Relaxed structures: amorphous Al50Ba24Hf18La8 oxynitride with 22% N

A learned potential made each cell by melting and quenching, and DFT then relaxed it at 0 K.

A cell of the glass, with its volume free (Al21Ba10Hf8La3N12O44), relaxed in r2SCAN+rVV10:
98
Lattice="11.3611 0 0 0 11.3611 0 0 0 11.3611" pbc="T T T"
Ba 10.327 2.407 0.079
O 0.85 4.582 0.143
O 4.632 8.311 0.4
Al 8.938 5.911 0.766
Hf 2.59 8.066 0.839
O 8.205 9.636 0.758
Al 0.816 10.865 0.815
La 3.928 3.151 0.949
Al 10.874 8.003 0.889
O 7.928 1.215 0.995
N 5.614 5.017 1.054
O 7.66 6.966 1.411
O 0.894 6.962 1.46
Al 8.849 11.113 1.463
N 10.638 0.105 1.618
Al 0.366 5.225 1.666
Hf 5.586 6.967 1.731
Ba 5.313 10.751 1.652
N 2.18 9.927 1.772
O 9.984 5.252 2.002
La 7.137 3.481 2.066
O 3.445 6.908 2.291
N 3.318 1.396 2.508
O 10.215 8.31 2.457
Hf 8.195 8.585 2.732
O 6.155 8.653 2.785
O 0.782 4.154 2.983
Al 2.441 11.231 3.136
O 3.6 4.031 3.178
N 8.479 10.593 3.222
O 6.571 1.649 3.365
Hf 1.993 2.678 3.625
Al 3.792 5.687 3.622
Hf 10.575 0.01 3.727
O 5.507 6.176 3.719
N 1.03 0.851 3.902
Ba 1.225 8.19 4.012
Al 7.674 0.536 4.158
O 8.174 7.31 4.395
O 3.17 10.358 4.529
O 9.234 1.422 4.597
Ba 10 5.023 4.628
Al 6.79 6.304 4.933
Ba 4.679 1.4 5.001
O 2.911 6.218 4.997
O 10.949 9.886 5.027
O 7.36 4.658 5.13
O 6.825 11.007 5.446
O 2.535 2.807 5.54
Ba 4.502 8.793 6.157
Al 9.613 1.859 6.286
O 0.644 4.997 6.265
Ba 8.805 9.059 6.316
O 11.309 1.79 6.525
O 6.235 6.987 6.462
Ba 1.497 11.039 6.541
O 6.692 2.181 6.579
Al 2.188 5.878 6.56
O 9.189 3.49 6.688
Al 7.432 3.769 6.689
Al 6.899 0.46 6.991
O 8.804 0.553 7.143
Hf 1.261 3.174 7.06
O 2.333 7.531 7.134
O 5.202 0.258 7.639
O 2.706 4.715 7.865
O 2.315 1.653 8.043
Al 6.796 6.411 8.058
N 6.896 4.583 8.244
O 8.41 7.237 8.162
Ba 4.666 2.783 8.371
O 7.303 10.396 8.384
O 1.117 9.379 8.618
Al 8.776 0.019 8.814
Ba 9.762 5.057 8.803
Al 1.679 7.743 8.758
O 0.59 6.331 8.936
O 4.678 9.128 8.939
Al 5.581 10.592 9.009
O 0.539 3.318 9.078
O 9.885 10.176 9.31
Al 1.647 1.906 9.646
O 8.413 1.387 9.758
Hf 1.836 5.057 9.815
N 6.111 6.796 9.777
Al 0.214 10.241 9.792
Al 4.566 7.726 10.008
N 2.782 7.11 10.205
La 8.015 8.426 10.16
O 2.806 3.141 10.288
Hf 6.536 4.702 10.448
N 0.918 0.463 10.52
O 5.973 11.284 10.552
Al 7.008 1.363 10.821
N 5.872 2.762 10.923
N 8.348 4.472 11.227
O 9.821 7.112 11.166
O 0.369 9.237 11.311

A cell of the glass, with its volume free (Al21Ba10Hf8La4N13O44), relaxed in r2SCAN+rVV10:
100
Lattice="11.5357 0 0 0 11.5357 0 0 0 11.5357" pbc="T T T"
O 0.524 0.63 0.197
N 6.74 1.224 0.22
O 7.794 4.33 0.176
Al 5.101 7.225 0.338
Ba 11.359 9.496 0.332
O 3.726 6.128 0.407
O 10.376 3.235 0.488
O 6.827 6.871 0.459
O 3.82 1.313 0.879
Al 8.422 7.207 1.272
N 8.706 9.013 1.428
Ba 9.116 0.655 1.525
Al 5.447 1.169 1.535
O 4.566 8.29 1.659
O 5.74 3.11 1.799
Hf 2.635 7.721 1.771
Ba 3.139 3.82 2.043
O 1.539 9.205 2.31
La 7.982 4.037 2.638
O 7.922 6.494 2.808
N 5.873 0.266 3.013
O 2.265 6.219 3.041
Al 9.058 9.298 3.252
O 9.904 10.809 3.445
O 9.312 2.486 3.591
O 10.006 5.204 3.622
Ba 1.333 10.884 4.036
O 2.709 1.735 4.056
Al 9.103 6.617 4.09
O 10.002 8.076 4.145
Hf 5.787 10.337 4.272
Ba 5.381 6.604 4.431
O 7.514 9.165 4.406
O 3.855 4.508 4.511
O 7.043 4.478 4.646
Al 2.363 5.429 4.625
Ba 5.343 2.343 4.749
Hf 10.668 3.63 4.692
O 4.066 9.424 4.746
N 1.048 4.31 5.239
O 11.513 1.838 5.253
Ba 9.122 0.466 5.55
Hf 1.901 2.387 5.631
O 8.19 6.706 5.716
O 2.699 6.766 5.777
O 6.262 11.513 5.838
Al 7.948 4.899 6.082
O 9.636 4.361 6.218
Al 7.66 8.435 6.164
Ba 11.515 7.359 6.272
N 1.36 9.44 6.45
Hf 3.323 8.978 6.668
O 3.71 2.133 6.851
N 5.894 8.428 6.883
O 1.569 0.723 7.054
O 5.03 5.71 7.17
N 8.245 9.78 7.234
O 7.149 4.026 7.346
Al 3.306 6.132 7.293
Hf 6.124 10.411 7.521
N 4.03 10.636 7.634
Al 0.806 10.712 7.585
Al 3.182 0.718 7.835
O 9.272 2.069 7.805
O 10.622 11.199 7.779
Ba 11.504 3.984 8.07
O 2.593 4.786 8.154
La 4.838 3.658 8.293
N 3.406 7.571 8.414
Al 8.189 3.24 8.483
Hf 5.743 7.107 8.538
Al 9.401 10.119 8.556
Al 10.036 0.984 8.897
O 11.219 6.418 8.92
N 7.801 7.113 9.174
O 6.916 2.355 9.393
O 1.03 10.477 9.356
O 9.218 4.225 9.501
O 6.242 10.897 9.497
N 2.836 1.067 9.599
O 11.423 1.809 9.638
Al 9.699 7.059 9.61
O 9.87 8.839 9.663
O 6.013 5.167 9.89
N 8.907 11.466 9.877
Al 1.157 0.528 10.019
Al 7.238 0.706 10.096
La 2.114 6.265 10.079
O 5.372 8.128 10.341
Ba 3.6 10 10.328
O 4.333 3.337 10.601
Al 7.482 5.905 10.577
La 7.591 9.186 10.759
Al 3.157 2.111 11
Al 9.52 4.511 11.204
Hf 6.183 3.188 11.309
Al 0.187 2.347 11.415
O 1.717 3.164 11.403
N 9.382 6.353 11.379
O 1.801 7.974 11.476

A cell of the glass, with its volume free (Al21Ba11Hf7La3N12O43), relaxed in r2SCAN+rVV10:
97
Lattice="11.301 0 0 0 11.301 0 0 0 11.301" pbc="T T T"
Ba 9.509 8.26 0.043
Ba 5.427 9.665 0.197
N 2.16 0.362 0.418
Al 3.341 1.746 0.401
O 11.06 1.937 0.381
Al 6.294 2.524 0.395
Al 1.455 9.95 0.385
O 6.405 7.18 0.526
Al 0.702 3.39 0.649
N 6.292 4.341 0.672
Ba 1.653 6.476 0.763
Hf 8.34 4.261 0.863
N 5.001 1.482 1.145
O 2.347 3.066 1.183
N 8.012 2.271 1.259
O 8.42 10.38 1.265
O 10.853 4.503 1.378
La 10.416 0.311 2.12
O 4.072 10.261 2.075
Al 7.062 6.899 2.193
O 1.236 9.874 2.177
Al 2.558 11.074 2.256
N 8.336 5.613 2.372
Ba 4.291 4.019 2.497
O 10.763 7.197 2.616
Al 7.752 10.244 2.916
O 2.846 6.388 3.044
Hf 5.019 0.603 3.076
Al 7.933 2.161 3.127
Hf 10.208 5.18 3.21
N 7.812 8.359 3.158
O 5.758 6.531 3.317
O 8.534 0.491 3.55
N 3.047 0.807 3.729
Al 9.513 7.964 3.683
O 6.239 2.24 3.79
N 6.182 10.459 3.865
N 9.004 3.377 4.07
Al 4.193 6.536 4.113
O 10.18 9.549 4.137
O 0.336 4.155 4.221
N 11.277 1.108 4.292
Ba 1.373 8.154 4.253
Al 10.607 2.798 4.806
O 9.631 6.532 4.812
Hf 6.298 8.486 4.787
Al 1.676 0.683 4.899
La 7.009 4.826 4.979
O 4.37 5.065 5.081
O 4.261 8.034 5.05
Al 10.653 10.874 5.194
O 1.107 10.371 5.628
Ba 2.203 3.742 5.906
O 6.778 6.824 5.933
Ba 7.296 0.715 6.055
O 6.498 9.547 6.431
O 2.131 1.192 6.54
O 10.911 2.962 6.579
Al 9.673 6.635 6.558
Ba 4.067 10.301 6.569
N 9.993 11.287 6.868
O 9.274 8.264 6.957
O 0.043 6.372 7.139
O 6.221 3.668 7.252
O 5.158 0.992 7.51
O 8.756 5.371 7.457
Ba 4.439 6.297 7.499
Al 10.266 1.7 7.62
Hf 1.078 11.139 7.719
Al 9.738 9.693 7.84
O 3.395 4.08 8.241
O 0.131 9.283 8.205
O 8.856 2.517 8.281
O 2.313 7.588 8.292
Al 0.572 7.575 8.369
Ba 7.108 7.997 8.356
Hf 4.95 2.59 8.472
Hf 7.63 4.156 8.659
O 2.575 10.425 8.74
La 10.846 4.648 8.844
N 0.181 1.211 8.948
O 4.737 8.675 9.169
O 6.314 5.593 9.333
Al 3.02 8.816 9.328
O 8.716 9.745 9.27
O 6.494 2.517 9.83
O 11.167 6.819 9.799
Al 3.001 4.149 9.988
O 3.674 2.506 10.151
O 8.938 4.57 10.232
Ba 8.698 0.771 10.323
O 1.274 4.21 10.411
Al 0.632 0.795 10.647
O 3.872 5.457 10.81
Al 5.658 5.721 10.985
O 2.378 8.691 10.97
O 11.158 10.489 11.145

A cell of the glass, with its volume free (Al22Ba10Hf8La3N13O44), relaxed in r2SCAN+rVV10:
100
Lattice="11.4153 0 0 0 11.4153 0 0 0 11.4153" pbc="T T T"
O 4.081 8.536 0.249
O 3.529 5.965 0.291
Hf 5.247 10.166 0.339
O 7.878 0.537 0.381
Ba 9.336 9.775 0.386
O 0.094 2.826 0.553
La 5.078 4.244 0.735
O 6.062 6.797 0.692
O 3.238 11.137 0.725
O 5.469 0.693 1.24
O 7.047 3.081 1.352
Al 4.268 7.171 1.439
Ba 1.641 9.214 1.371
O 3.399 2.558 1.469
Ba 0.109 5.894 1.463
Al 7.034 1.348 1.696
Al 3.877 0.896 1.844
O 8.936 7.555 1.829
O 9.567 1.76 2.203
N 6.114 9.405 2.174
O 0.151 11.264 2.222
Al 11.084 2.714 2.273
Hf 6.888 7.518 2.417
O 3.043 7.622 2.672
O 2.19 4.912 2.763
Al 2.644 3.253 2.937
Al 9.965 0.244 3.063
O 1.183 2.253 3.114
O 10.626 4.179 3.093
N 5.265 6.332 3.055
N 9.001 10.115 3.073
O 0.047 7.783 3.245
Al 7.196 10.384 3.339
O 3.271 0.443 3.407
O 7.005 0.795 3.441
Ba 8.135 4.324 3.461
Hf 9.57 8.259 3.695
Hf 3.393 5.988 3.962
Hf 1.071 0.256 4.094
O 8.005 7.064 4.143
N 3.78 3.253 4.362
O 1.495 9.781 4.47
Ba 4.088 9.511 4.628
N 10.621 0.748 4.698
Al 3.615 1.502 4.837
Al 0.911 8.159 4.807
O 6.76 9.528 4.8
Al 6.608 1.352 5.233
Ba 0.316 3.294 5.432
N 2.328 7.148 5.357
O 4.98 0.706 5.536
N 6.669 3.186 5.587
O 2.102 1.121 5.674
Al 4.848 3.75 5.848
N 10.648 8.161 5.794
O 9.241 5.023 5.95
O 4.181 5.452 5.944
Ba 6.377 7.093 6.091
Al 9.551 0.826 6.19
N 7.752 0.431 6.331
Al 7.148 10.124 6.383
O 9.715 2.469 6.82
Al 2.611 6.089 6.849
Hf 10.474 6.312 6.765
O 0.798 5.422 6.896
Hf 8.104 3.696 7.021
Al 10.084 9.327 7.14
O 5.625 9.638 7.189
O 8.346 9.156 7.266
O 10.379 11.105 7.29
O 4.23 3.036 7.353
O 6.811 5.186 7.572
Ba 3.389 0.519 7.963
N 2.99 8.671 8.483
N 2.923 5.511 8.598
O 9.932 6.08 8.599
Al 4.775 9.07 8.62
O 11.031 9.162 8.672
Al 3.74 3.852 8.817
Al 11.07 11.048 8.929
Al 6.06 5.632 9.048
O 8.438 3.611 9.111
Ba 7.467 11.372 9.139
N 5.338 7.357 9.234
Al 1.392 9.137 9.244
Ba 0.622 4.534 9.501
N 1.335 10.981 9.581
O 2.641 2.714 9.652
O 5.04 10.513 9.722
O 5.196 4.28 9.811
Al 8.902 5.235 9.75
Hf 3.256 7.079 9.892
O 10.021 0.516 10.001
O 7.476 6.143 10.065
O 1.37 7.807 10.5
Al 6.566 7.569 10.593
O 7.038 9.209 10.866
O 9.88 4.824 11.104
La 1.62 1.232 11.17
La 9.22 2.448 11.193

A cell of the glass, with its volume free (Al22Ba10Hf7La4N12O45), relaxed in r2SCAN+rVV10:
100
Lattice="11.4375 0 0 0 11.4375 0 0 0 11.4375" pbc="T T T"
Ba 10.132 0.747 0.026
La 7.041 3.943 0.073
Al 6.317 7.521 0.107
O 0.442 4.44 0.247
O 7.859 6.423 0.219
N 7.035 9.134 0.457
O 9.181 3.268 0.587
Al 3.879 5.576 0.657
Al 6.968 0.294 1.127
O 4.526 3.943 1.097
O 5.256 6.542 1.111
Al 8.741 9.402 1.174
O 0.309 9.746 1.179
O 6.475 2.018 1.334
Al 1.524 10.954 1.374
O 2.393 6.001 1.521
Al 1.03 4.924 1.794
Hf 0.137 7.886 1.84
O 8.532 11.137 1.808
O 5.585 11.016 1.903
O 3.51 1.449 1.992
Al 4.98 2.552 2.121
O 2.85 10.161 2.209
O 0.858 0.831 2.337
O 1.762 3.535 2.432
N 9.669 8.305 2.387
La 8.524 6.011 2.538
Al 4.105 11.318 2.669
O 11.214 5.813 2.781
Al 2.029 1.972 2.991
N 1.211 8.008 3.646
Ba 4.036 5.268 3.759
Ba 10.073 0.79 3.923
N 5.144 2.723 3.906
O 7.036 4.972 3.856
O 7.723 7.734 4.078
Al 9.274 8.603 4.176
Hf 2.361 9.719 4.339
O 8.871 3.039 4.53
N 3.922 11.257 4.455
O 2.45 2.143 4.69
Hf 0.529 6.456 4.685
Ba 6.398 10.208 4.747
O 9.044 10.134 4.933
Al 4.151 1.597 4.998
Hf 6.933 2.993 4.957
O 1.714 4.877 5.154
O 11.305 2.718 5.293
O 0.987 10.81 5.294
O 10.197 7.652 5.399
O 7.036 1.121 5.668
Al 1.464 3.182 5.74
La 7.273 6.342 5.823
N 3.158 8.567 5.753
Al 9.897 3.522 5.891
O 4.925 6.024 5.982
N 9.767 5.244 6.511
Al 4.413 7.576 6.566
O 4.417 2.191 6.655
O 7.065 4.018 6.688
O 0.798 6.877 6.758
O 5.987 8.293 6.87
Al 10.45 6.842 7.019
Al 1.997 8.123 7.089
Hf 1.405 11.355 7.158
Ba 9.539 9.949 7.379
N 1.554 2.356 7.489
O 9.706 2.789 7.578
O 1.158 9.471 7.824
Al 3.312 1.81 7.97
O 3.301 7.203 8.002
O 3.153 0.05 8.057
O 11.173 0.351 8.23
Ba 6.628 1.335 8.198
Ba 4.889 4.578 8.168
Al 11.245 2.156 8.266
Hf 8.607 4.666 8.269
N 7.946 6.735 8.427
Al 6.649 8.114 8.518
O 10.527 7.719 8.567
O 7.264 9.8 8.732
O 7.159 3.64 9.344
O 4.159 2.362 9.381
Ba 1.008 5.801 9.506
Al 3.776 7.291 9.743
N 9.804 5.161 9.828
N 5.487 7.763 9.876
O 11.183 2.595 9.965
Hf 9.287 7.13 10.188
La 0.492 9.411 10.172
O 3.529 5.615 10.355
O 2.536 8.346 10.365
Al 7.714 10.021 10.421
Ba 4.279 10.36 10.678
O 7.291 0.293 10.781
N 9.465 9.507 10.751
Al 10.412 3.88 10.948
Ba 2.345 2.544 11.145
O 1.796 11.38 11.141
O 11.15 7.279 11.319

A cell of the glass, with its volume free (Al21Ba10Hf8La3N12O44), relaxed in r2SCAN+rVV10:
98
Lattice="11.294 0 0 0 11.294 0 0 0 11.294" pbc="T T T"
N 0.29 5.961 0.073
O 9.054 7.817 0.126
Hf 11.1 7.933 0.146
Al 5.73 10.866 0.204
Al 5.807 5.264 0.302
O 6.788 3.768 0.485
Al 8.348 9.359 0.61
O 9.596 10.594 0.648
N 5.189 9.06 0.749
Al 3.554 3.607 0.834
Hf 3.131 9.395 0.859
O 4.074 0.137 0.99
O 6.764 0.793 1.024
O 3.487 7.246 1.309
O 2.325 4.714 1.398
Ba 8.759 5.475 1.416
Al 6.337 2.478 1.635
O 6.032 6.127 1.838
Ba 0.701 2.985 1.926
Al 5.124 7.649 2.012
O 11.154 8.413 1.999
N 4.612 2.815 2.071
O 7.605 9.437 2.169
Al 4.002 1.134 2.474
La 0.033 10.668 2.462
O 2.357 9.698 2.643
Hf 7.344 11.201 2.979
O 7.266 2.211 3.093
O 9.801 3.663 3.166
Ba 1.696 7.109 3.196
O 2.404 1.215 3.262
N 9.389 0.538 3.385
O 5.237 0.237 3.489
O 4.905 7.962 3.732
Al 8.889 2.257 3.761
Ba 4.639 4.903 4.175
O 0.785 5.23 4.258
O 10.788 9.715 4.546
Al 10.848 4.1 4.56
La 3.792 9.923 4.615
O 7.641 10.382 4.824
O 0.457 2.595 4.854
Al 9.377 10.789 4.914
Al 2.038 1.75 4.961
O 6.768 4.526 5.358
O 8.621 2.383 5.476
Ba 7.029 7.771 5.528
Ba 5.881 1.813 5.615
O 3.342 2.795 5.594
O 2.21 8.342 5.782
N 1.711 0.174 5.935
O 9.864 4.721 5.86
Al 8.253 4.013 6.12
Hf 0.672 9.632 6.194
O 9.8 11.115 6.593
Ba 0.658 6.11 6.785
O 4.746 6.649 6.763
N 4.39 10.696 6.852
O 10.928 8.299 7.133
Ba 10.784 2.122 7.239
Al 2.738 0.044 7.474
O 7.52 9.702 7.581
O 6.972 0.906 7.739
Al 8.426 11.207 7.69
N 7.671 6.233 7.807
Hf 3.461 7.892 7.794
O 8.461 3.508 7.854
Ba 3.321 3.719 8.106
O 2.053 9.66 8.107
Hf 5.72 10.459 8.303
Hf 5.849 6.064 8.432
Al 8.792 5.048 8.639
O 5.77 4.079 8.738
O 10.394 5.788 8.656
Ba 9.099 8.209 8.749
N 2.391 1.249 8.817
N 2.773 6.384 8.913
N 5.115 8.444 8.877
O 9.186 0.529 9.191
O 0.7 3.598 9.5
La 7.186 2.379 9.579
Al 1.468 9.631 9.749
N 5.202 0.398 9.905
O 11.034 9.743 9.965
Al 1.308 2.049 10.057
Al 10.906 4.871 10.068
O 9.163 4.385 10.325
Al 3.476 0.771 10.434
O 6.312 6.556 10.479
Al 5.914 8.314 10.514
Al 10.25 11.29 10.481
O 7.167 9.653 10.589
O 2.318 10.736 10.789
N 1.816 8.253 10.909
O 0.051 1.262 11.007
O 4.217 4.828 11.026
Hf 2.438 6.231 11.03
O 2.712 2.319 11.197
